Relaxed structures: R-3m B13C2(01-12) on F-43m ZnS(110)

2 cells of B13C2(01-12) on 3 of ZnS(110), with [01-1-1] along [001]; the film is strained by +3.7% and +0.9% in the plane and −1.9% along its normal. The learned potential PET-MAD placed the film on the substrate, for up to three pairs of terminations. DFT then relaxed up to 6 Å on each side of the interface, with the rest of the substrate held and the rest of the film rigid, and the same atoms of each slab alone.

The strained slab of R-3m B13C2(01-12) alone (78 B and 12 C atoms), relaxed in r2SCAN+rVV10:
90
Lattice="0 5.3705 0 -11.3925 0 0 0 0 24" pbc="T T F"
B -8.533 3.498 6.875
B -2.836 3.499 6.874
B -9.326 2.122 7.121
B -7.739 2.121 7.12
B -3.63 2.122 7.121
B -2.043 2.122 7.12
C -11.38 4.263 7.573
C -5.684 4.263 7.574
B -10.007 3.596 7.734
B -7.057 3.595 7.733
B -4.311 3.596 7.734
B -1.361 3.595 7.733
B -11.381 0.177 8.23
B -5.684 0.177 8.23
B -8.533 0.988 8.205
B -2.836 0.989 8.204
B -8.532 4.616 8.256
B -2.836 4.617 8.256
B -10.009 2.004 8.711
B -7.055 2.003 8.711
B -4.313 2.004 8.711
B -1.359 2.003 8.711
C -11.381 1.313 9.115
C -5.684 1.313 9.115
B -9.453 3.609 9.492
B -7.611 3.608 9.491
B -3.756 3.609 9.492
B -1.914 3.608 9.491
B -8.532 1.998 9.722
B -2.836 1.998 9.722
B -11.381 0.488 10.535
B -5.685 0.488 10.535
B -10.459 4.298 10.737
B -6.604 4.295 10.736
B -4.763 4.298 10.737
B -0.908 4.295 10.736
C -8.532 1.207 11.131
C -2.836 1.207 11.132
B -9.918 0.465 11.548
B -7.148 0.457 11.545
B -4.222 0.465 11.548
B -1.452 0.457 11.545
B -11.374 3.28 11.945
B -5.678 3.28 11.945
B -8.527 2.37 11.997
B -2.83 2.37 11.997
B -11.391 1.46 12.062
B -5.694 1.46 12.062
B -9.921 4.288 12.467
B -7.149 4.275 12.464
B -4.225 4.288 12.467
B -1.452 4.275 12.464
C -8.535 3.54 12.848
C -2.839 3.54 12.848
B -10.474 0.442 13.256
B -6.597 0.436 13.256
B -4.777 0.442 13.256
B -0.901 0.436 13.256
B -11.383 4.244 13.483
B -5.687 4.244 13.483
B -8.538 2.728 14.249
B -2.842 2.728 14.249
B -9.438 1.136 14.474
B -7.635 1.134 14.472
B -3.742 1.136 14.474
B -1.938 1.134 14.472
C -11.385 3.409 14.872
C -5.689 3.409 14.872
B -10.022 2.69 15.238
B -7.053 2.691 15.24
B -4.326 2.69 15.238
B -1.357 2.691 15.24
B -8.537 0.092 15.7
B -2.841 0.092 15.7
B -8.537 3.73 15.763
B -2.841 3.73 15.763
B -11.387 4.495 15.829
B -5.69 4.495 15.829
B -10.028 1.109 16.201
B -7.046 1.111 16.205
B -4.332 1.109 16.201
B -1.349 1.111 16.205
C -11.385 0.416 16.403
C -5.689 0.416 16.403
B -9.34 2.583 16.823
B -7.734 2.585 16.826
B -3.644 2.583 16.823
B -2.038 2.585 16.826
B -8.537 1.187 17.053
B -2.841 1.187 17.053

The interface (78 B, 12 C, 30 S and 30 Zn atoms), relaxed in r2SCAN+rVV10:
150
Lattice="0 5.3705 0 -11.3925 0 0 0 0 43.2" pbc="T T F"
S -7.597 4.121 7.068
S -3.799 4.121 7.068
S -0.002 4.121 7.068
Zn -9.497 3.067 7.633
Zn -5.699 3.067 7.633
Zn -1.902 3.067 7.633
Zn -11.391 5.366 9.008
Zn -7.593 5.366 9.008
Zn -3.796 5.366 9.008
S -9.493 1.343 9.11
S -5.695 1.343 9.11
S -1.898 1.343 9.11
Zn -9.493 2.696 11.016
Zn -5.695 2.696 11.016
Zn -1.898 2.696 11.016
S -11.391 4.047 10.967
S -7.594 4.047 10.967
S -3.796 4.047 10.967
Zn -7.595 0 12.887
Zn -3.797 0 12.887
Zn 0 0 12.887
S -9.494 1.343 12.887
S -5.696 1.343 12.887
S -1.899 1.343 12.887
Zn -9.494 2.685 14.786
Zn -5.696 2.685 14.786
Zn -1.899 2.685 14.786
S -7.595 4.028 14.786
S -3.797 4.028 14.786
S 0 4.028 14.786
Zn -7.595 0 16.684
Zn -3.797 0 16.684
Zn 0 0 16.684
S -9.494 1.343 16.684
S -5.696 1.343 16.684
S -1.899 1.343 16.684
Zn -9.494 2.685 18.583
Zn -5.696 2.685 18.583
Zn -1.899 2.685 18.583
S -7.595 4.028 18.583
S -3.797 4.028 18.583
S 0 4.028 18.583
Zn -7.595 0.073 20.391
S -9.529 1.331 20.443
S -5.662 1.331 20.443
S -1.899 1.335 20.498
Zn -3.766 5.328 20.551
Zn -0.033 5.329 20.55
Zn -9.542 2.776 22.248
Zn -5.65 2.777 22.246
S -7.596 4.047 22.245
Zn -1.9 2.623 22.437
S -3.758 4.038 22.521
S -0.041 4.038 22.52
Zn -7.595 0.345 23.719
S -9.509 1.426 24.104
S -5.682 1.429 24.103
S -1.899 1.182 24.352
Zn -11.329 4.182 24.977
Zn -3.871 4.176 24.98
B -8.873 2.233 25.649
B -6.32 2.235 25.649
B -2.815 2.129 25.73
B -0.986 2.13 25.73
B -7.597 3.295 25.994
B -1.901 3.497 26.08
B -10.484 5.2 26.691
B -4.712 5.2 26.69
B -11.348 1.356 26.888
B -9.568 1.354 26.913
B -5.626 1.354 26.912
B -3.846 1.355 26.889
C -7.597 4.424 27.132
C -1.901 4.474 27.301
B -8.99 5.172 27.623
B -6.205 5.173 27.622
B -3.286 5.204 27.713
B -0.517 5.204 27.712
B -10.444 2.379 28.132
B -4.75 2.379 28.132
B -7.597 3.32 28.117
B -1.902 3.29 28.159
B -10.45 4.175 28.153
B -4.746 4.175 28.153
B -8.983 1.362 28.593
B -6.212 1.363 28.592
B -3.293 1.369 28.614
B -0.51 1.37 28.613
C -7.597 2.137 28.952
C -1.901 2.106 28.982
B -11.348 5.202 29.408
B -9.521 5.2 29.381
B -5.675 5.203 29.38
B -3.849 5.2 29.41
B -10.436 1.387 29.626
B -4.759 1.388 29.626
B -7.598 2.919 30.382
B -1.902 2.919 30.382
B -8.499 4.485 30.63
B -6.702 4.506 30.628
B -2.803 4.485 30.63
B -1.006 4.506 30.628
C -10.449 2.245 31.03
C -4.753 2.245 31.03
B -9.065 2.981 31.415
B -6.139 2.974 31.419
B -3.368 2.981 31.415
B -0.442 2.974 31.419
B -7.594 0.158 31.816
B -1.898 0.158 31.816
B -10.443 1.068 31.867
B -4.747 1.068 31.867
B -7.611 1.978 31.933
B -1.915 1.978 31.933
B -9.05 4.517 32.331
B -6.149 4.516 32.33
B -3.354 4.517 32.331
B -0.453 4.516 32.33
C -10.448 5.239 32.681
C -4.752 5.239 32.681
B -8.49 3.002 33.12
B -6.712 2.998 33.117
B -2.794 3.002 33.12
B -1.016 2.998 33.117
B -7.6 4.557 33.393
B -1.904 4.557 33.393
B -10.451 0.773 34.026
B -4.755 0.773 34.026
B -11.335 2.278 34.278
B -9.566 2.281 34.276
B -5.639 2.278 34.278
B -3.869 2.281 34.276
C -7.602 0.044 34.833
C -1.906 0.044 34.833
B -9.025 0.75 35.096
B -6.18 0.749 35.094
B -3.329 0.75 35.096
B -0.484 0.749 35.094
B -10.45 5.082 35.4
B -4.754 5.082 35.4
B -10.449 3.356 35.46
B -4.753 3.356 35.46
B -7.604 4.292 35.775
B -1.907 4.292 35.775
B -8.956 2.407 35.874
B -6.242 2.412 35.879
B -3.26 2.407 35.874
B -0.546 2.412 35.879
C -7.601 2.93 36.285
C -1.905 2.93 36.285

The strained slab of R-3m B13C2(01-12) alone (78 B and 12 C atoms), relaxed in r2SCAN+rVV10:
90
Lattice="0 5.3705 0 -11.3925 0 0 0 0 24" pbc="T T F"
B -8.42 2.453 6.786
B -2.723 2.453 6.786
B -6.942 2.033 6.959
B -1.246 2.033 6.959
B -8.005 3.948 6.984
B -2.309 3.948 6.984
B -10.429 0.16 7.78
B -4.732 0.16 7.78
B -11.312 1.607 7.786
B -9.542 1.619 7.777
B -5.616 1.607 7.786
B -3.846 1.619 7.777
C -7.576 4.764 8.123
C -1.879 4.764 8.123
B -8.966 0.072 8.609
B -6.221 0.062 8.608
B -3.27 0.072 8.609
B -0.525 0.062 8.608
B -7.637 3.245 8.565
B -1.941 3.245 8.565
B -10.453 2.615 9.019
B -4.757 2.615 9.019
B -10.444 4.393 9.076
B -4.748 4.393 9.076
B -8.983 1.611 9.518
B -6.215 1.605 9.534
B -3.286 1.611 9.518
B -0.519 1.605 9.534
C -7.598 2.39 9.818
C -1.902 2.39 9.818
B -11.37 0.057 10.308
B -9.526 0.053 10.308
B -5.674 0.057 10.308
B -3.829 0.053 10.308
B -10.447 1.619 10.516
B -4.751 1.619 10.516
B -7.598 3.137 11.258
B -1.902 3.137 11.258
B -8.499 4.703 11.507
B -6.702 4.724 11.505
B -2.803 4.703 11.507
B -1.006 4.724 11.505
C -10.449 2.463 11.907
C -4.753 2.463 11.907
B -9.064 3.199 12.292
B -6.138 3.192 12.295
B -3.368 3.199 12.292
B -0.442 3.192 12.295
B -7.594 0.376 12.693
B -1.898 0.376 12.693
B -10.443 1.286 12.744
B -4.747 1.286 12.744
B -7.611 2.196 12.809
B -1.915 2.196 12.809
B -9.05 4.735 13.208
B -6.149 4.734 13.207
B -3.354 4.735 13.208
B -0.453 4.734 13.207
C -10.448 0.087 13.558
C -4.752 0.087 13.558
B -8.49 3.22 13.997
B -6.711 3.216 13.994
B -2.794 3.22 13.997
B -1.015 3.216 13.994
B -7.6 4.775 14.27
B -1.904 4.775 14.27
B -10.451 0.991 14.903
B -4.754 0.991 14.903
B -11.335 2.496 15.155
B -9.565 2.499 15.153
B -5.639 2.496 15.155
B -3.869 2.499 15.153
C -7.602 0.262 15.71
C -1.905 0.262 15.71
B -9.025 0.968 15.973
B -6.18 0.967 15.971
B -3.329 0.968 15.973
B -0.484 0.967 15.971
B -10.449 3.574 16.337
B -4.753 3.574 16.337
B -10.45 5.301 16.276
B -4.753 5.301 16.276
B -7.603 4.51 16.652
B -1.907 4.51 16.652
B -8.956 2.625 16.751
B -6.242 2.63 16.756
B -3.26 2.625 16.751
B -0.546 2.63 16.756
C -7.601 3.148 17.162
C -1.904 3.148 17.162

The interface (78 B, 12 C, 30 S and 30 Zn atoms), relaxed in r2SCAN+rVV10:
150
Lattice="0 5.3705 0 -11.3925 0 0 0 0 43.2" pbc="T T F"
S -7.597 4.121 7.18
S -3.799 4.121 7.18
S -0.002 4.121 7.18
Zn -9.497 3.067 7.745
Zn -5.699 3.067 7.745
Zn -1.902 3.067 7.745
Zn -11.391 5.366 9.12
Zn -7.593 5.366 9.12
Zn -3.796 5.366 9.12
S -9.493 1.343 9.222
S -5.695 1.343 9.222
S -1.898 1.343 9.222
Zn -9.493 2.696 11.128
Zn -5.695 2.696 11.128
Zn -1.898 2.696 11.128
S -11.391 4.047 11.079
S -7.594 4.047 11.079
S -3.796 4.047 11.079
Zn -7.595 0 12.999
Zn -3.797 0 12.999
Zn 0 0 12.999
S -9.494 1.343 12.999
S -5.696 1.343 12.999
S -1.899 1.343 12.999
Zn -9.494 2.685 14.898
Zn -5.696 2.685 14.898
Zn -1.899 2.685 14.898
S -7.595 4.028 14.898
S -3.797 4.028 14.898
S 0 4.028 14.898
Zn -7.595 0 16.796
Zn -3.797 0 16.796
Zn 0 0 16.796
S -9.494 1.343 16.796
S -5.696 1.343 16.796
S -1.899 1.343 16.796
Zn -9.494 2.685 18.695
Zn -5.696 2.685 18.695
Zn -1.899 2.685 18.695
S -7.595 4.028 18.695
S -3.797 4.028 18.695
S 0 4.028 18.695
Zn -0.013 0.047 20.54
S -9.474 1.333 20.576
S -1.913 1.348 20.626
S -5.697 1.356 20.603
Zn -7.579 5.355 20.628
Zn -3.796 5.369 20.592
S -0.032 3.951 22.322
Zn -9.463 2.74 22.417
Zn -5.724 2.785 22.466
S -3.752 3.991 22.467
Zn -1.895 2.602 22.605
S -7.617 4.117 22.608
S -5.667 1.285 24.219
S -9.579 1.356 24.279
Zn -11.217 5.014 24.3
Zn -3.768 5.28 24.392
S -1.741 1.126 24.526
Zn -7.667 5.322 24.774
B -10.375 2.169 25.833
C -10.681 3.663 25.751
B -5.195 2.083 25.872
C -5.029 3.573 25.869
B -6.409 4.185 26.212
B -3.741 4.237 26.222
B -9.28 4.134 26.251
B -2.169 1.624 26.409
B -7.854 3.204 26.683
B -2.302 3.319 26.718
B -0.372 4.053 26.657
B -3.703 0.508 26.875
B -7.843 1.572 27.045
B -9.318 0.303 27.113
B -6.392 0.337 27.087
B -0.663 0.552 27.11
C -10.62 1.236 27.11
C -5.111 1.26 27.217
B -6.971 4.204 27.833
B -3.133 4.437 27.802
B -1.367 4.4 27.806
B -2.245 0.653 27.89
B -8.701 4.21 27.865
B -7.851 0.359 28.113
B -10.722 2.041 28.65
B -5.036 2.059 28.658
B -0.203 3.611 28.928
B -9.848 3.607 28.982
B -5.88 3.608 28.997
B -4.125 3.618 28.969
C -2.185 1.361 29.328
C -7.868 1.388 29.377
B -9.285 2.075 29.744
B -3.591 2.086 29.732
B -0.777 2.085 29.718
B -6.455 2.092 29.757
B -7.866 0.172 30.191
B -2.169 0.172 30.191
B -10.722 4.649 30.176
B -5.027 4.655 30.188
B -10.73 1.081 30.256
B -5.033 1.081 30.256
B -9.26 3.624 30.662
B -6.488 3.638 30.659
B -3.564 3.624 30.662
B -0.791 3.638 30.659
C -7.874 4.373 31.042
C -2.178 4.373 31.042
B -9.821 2.121 31.447
B -5.92 2.109 31.447
B -4.124 2.121 31.447
B -0.224 2.109 31.447
B -10.727 3.689 31.696
B -5.031 3.689 31.696
B -7.878 5.189 32.431
B -2.182 5.189 32.431
B -8.79 1.393 32.642
B -6.96 1.394 32.639
B -3.094 1.393 32.642
B -1.264 1.394 32.639
C -10.725 4.471 33.115
C -5.029 4.471 33.115
B -9.341 5.232 33.426
B -6.413 5.235 33.422
B -3.644 5.232 33.426
B -0.717 5.235 33.422
B -7.874 2.441 33.88
B -2.178 2.441 33.88
B -7.877 4.216 33.93
B -2.181 4.216 33.93
B -9.356 1.395 34.342
B -6.393 1.4 34.34
B -3.66 1.395 34.342
B -0.697 1.4 34.34
B -10.722 3.538 34.267
B -5.026 3.538 34.267
C -10.724 2.073 34.783
C -5.028 2.073 34.783
B -7.874 1.318 35.187
B -2.178 1.318 35.187
B -8.757 5.23 35.166
B -6.992 5.229 35.157
B -3.061 5.23 35.166
B -1.296 5.229 35.157
B -10.685 3.056 35.956
B -4.989 3.056 35.956
B -5.791 4.503 36.033
B -0.095 4.503 36.033
B -9.916 4.464 36.09
B -4.22 4.464 36.09

The strained slab of R-3m B13C2(01-12) alone (78 B and 12 C atoms), relaxed in r2SCAN+rVV10:
90
Lattice="0 5.3705 0 -11.3925 0 0 0 0 24" pbc="T T F"
C -10.74 3.779 6.694
C -5.043 3.779 6.694
B -9.377 4.178 7.21
B -6.41 4.194 7.202
B -3.681 4.179 7.211
B -0.714 4.194 7.201
B -10.735 2.487 7.296
B -5.039 2.487 7.297
B -7.888 3.301 7.612
B -2.193 3.301 7.612
B -7.878 1.653 7.874
B -2.181 1.653 7.874
B -9.376 0.446 8.084
B -3.679 0.447 8.085
B -6.417 0.453 8.06
B -0.72 0.453 8.059
C -10.737 1.262 8.166
C -5.041 1.261 8.166
B -8.772 4.309 8.831
B -7.004 4.313 8.831
B -3.076 4.31 8.831
B -1.307 4.312 8.831
B -7.89 0.487 9.066
B -2.193 0.487 9.066
B -10.738 2.077 9.75
B -5.042 2.077 9.75
B -9.851 3.639 10.026
B -5.93 3.642 10.024
B -4.155 3.639 10.026
B -0.233 3.642 10.024
C -7.887 1.382 10.422
C -2.191 1.382 10.422
B -9.289 2.098 10.794
B -6.488 2.102 10.796
B -3.593 2.098 10.794
B -0.791 2.102 10.796
B -10.737 4.659 11.249
B -5.041 4.659 11.249
B -7.879 0.18 11.252
B -2.183 0.18 11.252
B -10.743 1.089 11.317
B -5.047 1.089 11.317
B -9.274 3.632 11.723
B -6.501 3.645 11.72
B -3.577 3.632 11.723
B -0.805 3.645 11.72
C -7.887 4.38 12.103
C -2.191 4.38 12.103
B -9.834 2.129 12.508
B -5.933 2.117 12.508
B -4.138 2.129 12.508
B -0.237 2.117 12.508
B -10.741 3.697 12.757
B -5.044 3.697 12.757
B -7.891 5.197 13.492
B -2.195 5.197 13.492
B -8.803 1.401 13.703
B -6.974 1.401 13.7
B -3.107 1.401 13.703
B -1.277 1.401 13.7
C -10.738 4.479 14.176
C -5.042 4.479 14.176
B -9.354 5.24 14.487
B -6.426 5.242 14.482
B -3.658 5.24 14.487
B -0.73 5.242 14.482
B -7.888 2.449 14.941
B -2.191 2.449 14.941
B -7.891 4.224 14.991
B -2.194 4.224 14.991
B -10.735 3.546 15.328
B -5.039 3.546 15.328
B -9.369 1.402 15.403
B -6.406 1.407 15.401
B -3.673 1.402 15.403
B -0.71 1.407 15.401
C -10.737 2.081 15.844
C -5.041 2.081 15.844
B -7.887 1.326 16.247
B -2.191 1.326 16.247
B -8.771 5.238 16.227
B -7.005 5.236 16.218
B -3.074 5.238 16.227
B -1.309 5.236 16.218
B -10.699 3.064 17.017
B -5.002 3.064 17.017
B -5.804 4.51 17.094
B -0.108 4.51 17.094
B -9.929 4.472 17.151
B -4.233 4.472 17.151
